Relaxed surfaces of Pd5InP (P4/mmm)

Miller indices refer to the conventional cell with roughly a = 4.0 Å, c = 7.0 Å. A slab's termination, or an adsorbate's site, needn't be the most stable one. Unless it was free, the lattice is the bulk crystal's, which may come from another functional.

A (001) slab (4 In, 4 P and 20 Pd atoms), relaxed in RPBE with the first 10 atoms held:
28
Lattice="5.6727 0 0 0 5.6727 0 0 0 26.3996" pbc="T T F"
Pd 0 0 12.134
In 2.836 0 12.134
In 0 2.836 12.134
Pd 2.836 2.836 12.134
Pd 1.418 1.418 14.266
Pd 4.255 1.418 14.266
Pd 1.418 4.255 14.266
Pd 4.255 4.255 14.266
P 0 0 15.682
P 2.836 2.836 15.682
Pd 1.832 1.004 7.33
Pd 4.668 1.832 7.33
Pd 1.004 3.841 7.33
Pd 3.841 4.668 7.33
P 0 0 8.473
P 2.836 2.836 8.473
Pd 4.147 1.311 10.013
Pd 1.311 1.526 10.013
Pd 4.362 4.147 10.013
Pd 1.526 4.362 10.013
Pd 1.418 1.418 17.107
Pd 4.254 1.418 17.107
Pd 1.418 4.255 17.107
Pd 4.255 4.254 17.107
Pd 0 0 19.199
Pd 2.836 2.836 19.199
In 2.836 0 19.252
In 0 2.836 19.252

A (001) slab with C added as an adsorbate (1 C, 4 In, 4 P and 20 Pd atoms), relaxed in RPBE with the first 18 atoms held:
29
Lattice="5.6727 0 0 0 5.6727 0 0 0 26.3996" pbc="T T F"
In 2.836 0 5.898
In 0 2.836 5.898
Pd 0 0 5.95
Pd 2.836 2.836 5.95
Pd 1.418 1.418 8.043
Pd 4.254 1.418 8.043
Pd 1.418 4.255 8.043
Pd 4.255 4.254 8.043
P 0 0 9.468
P 2.836 2.836 9.468
Pd 1.418 1.418 10.884
Pd 4.255 1.418 10.884
Pd 1.418 4.255 10.884
Pd 4.255 4.255 10.884
Pd 0 0 13.016
In 2.836 0 13.016
In 0 2.836 13.016
Pd 2.836 2.836 13.016
Pd 1.367 1.382 15.163
Pd 4.291 1.367 15.163
Pd 1.381 4.306 15.163
Pd 4.306 4.292 15.164
P 2.836 2.837 16.139
P 0 0.002 16.869
C 2.836 2.839 17.907
Pd 1.796 1.011 18.026
Pd 4.664 1.799 18.025
Pd 1.009 3.878 18.026
Pd 3.875 4.666 18.026

A (001) slab with C added as an adsorbate (1 C, 4 In, 4 P and 20 Pd atoms), relaxed in RPBE with the first 18 atoms held:
29
Lattice="5.6727 0 0 0 5.6727 0 0 0 26.3996" pbc="T T F"
In 2.836 0 5.898
In 0 2.836 5.898
Pd 0 0 5.95
Pd 2.836 2.836 5.95
Pd 1.418 1.418 8.043
Pd 4.254 1.418 8.043
Pd 1.418 4.255 8.043
Pd 4.255 4.254 8.043
P 0 0 9.468
P 2.836 2.836 9.468
Pd 1.418 1.418 10.884
Pd 4.255 1.418 10.884
Pd 1.418 4.255 10.884
Pd 4.255 4.255 10.884
Pd 0 0 13.016
In 2.836 0 13.016
In 0 2.836 13.016
Pd 2.836 2.836 13.016
Pd 1.416 1.42 15.165
Pd 4.258 1.422 15.162
Pd 1.415 4.251 15.162
Pd 4.257 4.252 15.164
P 0 -0.001 16.582
P 2.837 2.836 16.582
Pd 1.478 1.359 18.018
Pd 4.2 1.362 18.013
Pd 1.474 4.309 18.013
Pd 4.197 4.312 18.017
C 2.837 5.672 18.687

A (001) slab (4 In, 4 P and 20 Pd atoms), relaxed in RPBE with the first 18 atoms held:
28
Lattice="5.6727 0 0 0 5.6727 0 0 0 26.3996" pbc="T T F"
In 2.836 0 5.898
In 0 2.836 5.898
Pd 0 0 5.95
Pd 2.836 2.836 5.95
Pd 1.418 1.418 8.043
Pd 4.254 1.418 8.043
Pd 1.418 4.255 8.043
Pd 4.255 4.254 8.043
P 0 0 9.468
P 2.836 2.836 9.468
Pd 1.418 1.418 10.884
Pd 4.255 1.418 10.884
Pd 1.418 4.255 10.884
Pd 4.255 4.255 10.884
Pd 0 0 13.016
In 2.836 0 13.016
In 0 2.836 13.016
Pd 2.836 2.836 13.016
Pd 4.136 1.3 15.138
Pd 1.3 1.536 15.138
Pd 4.373 4.136 15.138
Pd 1.536 4.373 15.138
P 0 0.001 16.681
P 2.836 2.837 16.68
Pd 1.838 1 17.812
Pd 4.674 1.839 17.811
Pd 0.998 3.836 17.812
Pd 3.835 4.676 17.811

A (001) slab (4 In, 4 P and 20 Pd atoms), relaxed in RPBE with the first 18 atoms held:
28
Lattice="5.6727 0 0 0 5.6727 0 0 0 26.3996" pbc="T T F"
In 2.836 0 5.898
In 0 2.836 5.898
Pd 0 0 5.95
Pd 2.836 2.836 5.95
Pd 1.418 1.418 8.043
Pd 4.254 1.418 8.043
Pd 1.418 4.255 8.043
Pd 4.255 4.254 8.043
P 0 0 9.468
P 2.836 2.836 9.468
Pd 1.418 1.418 10.884
Pd 4.255 1.418 10.884
Pd 1.418 4.255 10.884
Pd 4.255 4.255 10.884
Pd 0 0 13.016
In 2.836 0 13.016
In 0 2.836 13.016
Pd 2.836 2.836 13.016
Pd 1.418 1.419 15.133
Pd 4.255 1.418 15.133
Pd 1.418 4.254 15.133
Pd 4.255 4.254 15.133
P 0 0 16.641
P 2.837 2.836 16.641
Pd 1.42 1.417 17.941
Pd 4.259 1.422 17.941
Pd 1.414 4.25 17.941
Pd 4.254 4.256 17.941

A (001) slab with CH3 added as an adsorbate (1 C, 3 H, 4 In, 4 P and 20 Pd atoms), relaxed in RPBE with the first 18 atoms held:
32
Lattice="5.6727 0 0 0 5.6727 0 0 0 26.3996" pbc="T T F"
In 2.836 0 5.898
In 0 2.836 5.898
Pd 0 0 5.95
Pd 2.836 2.836 5.95
Pd 1.418 1.418 8.043
Pd 4.254 1.418 8.043
Pd 1.418 4.255 8.043
Pd 4.255 4.254 8.043
P 0 0 9.468
P 2.836 2.836 9.468
Pd 1.418 1.418 10.884
Pd 4.255 1.418 10.884
Pd 1.418 4.255 10.884
Pd 4.255 4.255 10.884
Pd 0 0 13.016
In 2.836 0 13.016
In 0 2.836 13.016
Pd 2.836 2.836 13.016
Pd 4.139 1.3 15.149
Pd 1.313 1.517 15.113
Pd 4.35 4.147 15.113
Pd 1.5 4.339 15.214
P 0.13 0.096 16.677
P 2.932 2.964 16.676
Pd 4.839 2.002 17.727
Pd 1.989 1.152 17.789
Pd 3.991 4.824 17.79
Pd 1.18 4.015 17.985
C 1.138 3.968 20.109
H 0.387 3.23 20.419
H 2.135 3.679 20.46
H 0.869 4.969 20.464

A (001) slab with CH3 added as an adsorbate (1 C, 3 H, 4 In, 4 P and 20 Pd atoms), relaxed in RPBE with the first 20 atoms held:
32
Lattice="5.6727 0 0 0 5.6727 0 0 0 26.3996" pbc="T T F"
Pd 1.832 1.004 6.08
Pd 4.668 1.832 6.08
Pd 1.004 3.841 6.08
Pd 3.841 4.668 6.08
P 0 0 7.223
P 2.836 2.836 7.223
Pd 4.147 1.311 8.763
Pd 1.311 1.526 8.763
Pd 4.362 4.147 8.763
Pd 1.526 4.362 8.763
Pd 0 0 10.884
In 2.836 0 10.884
In 0 2.836 10.884
Pd 2.836 2.836 10.884
Pd 1.418 1.418 13.016
Pd 4.255 1.418 13.016
Pd 1.418 4.255 13.016
Pd 4.255 4.255 13.016
P 0 0 14.432
P 2.836 2.836 14.432
Pd 1.429 1.426 15.854
Pd 4.249 1.427 15.853
Pd 1.427 4.245 15.854
Pd 4.247 4.248 15.853
Pd 0.001 0.001 17.894
In 0.008 2.838 17.973
In 2.833 5.672 17.973
Pd 2.85 2.834 18.241
C 2.909 2.821 20.395
H 3.522 1.981 20.738
H 1.89 2.715 20.782
H 3.343 3.761 20.753
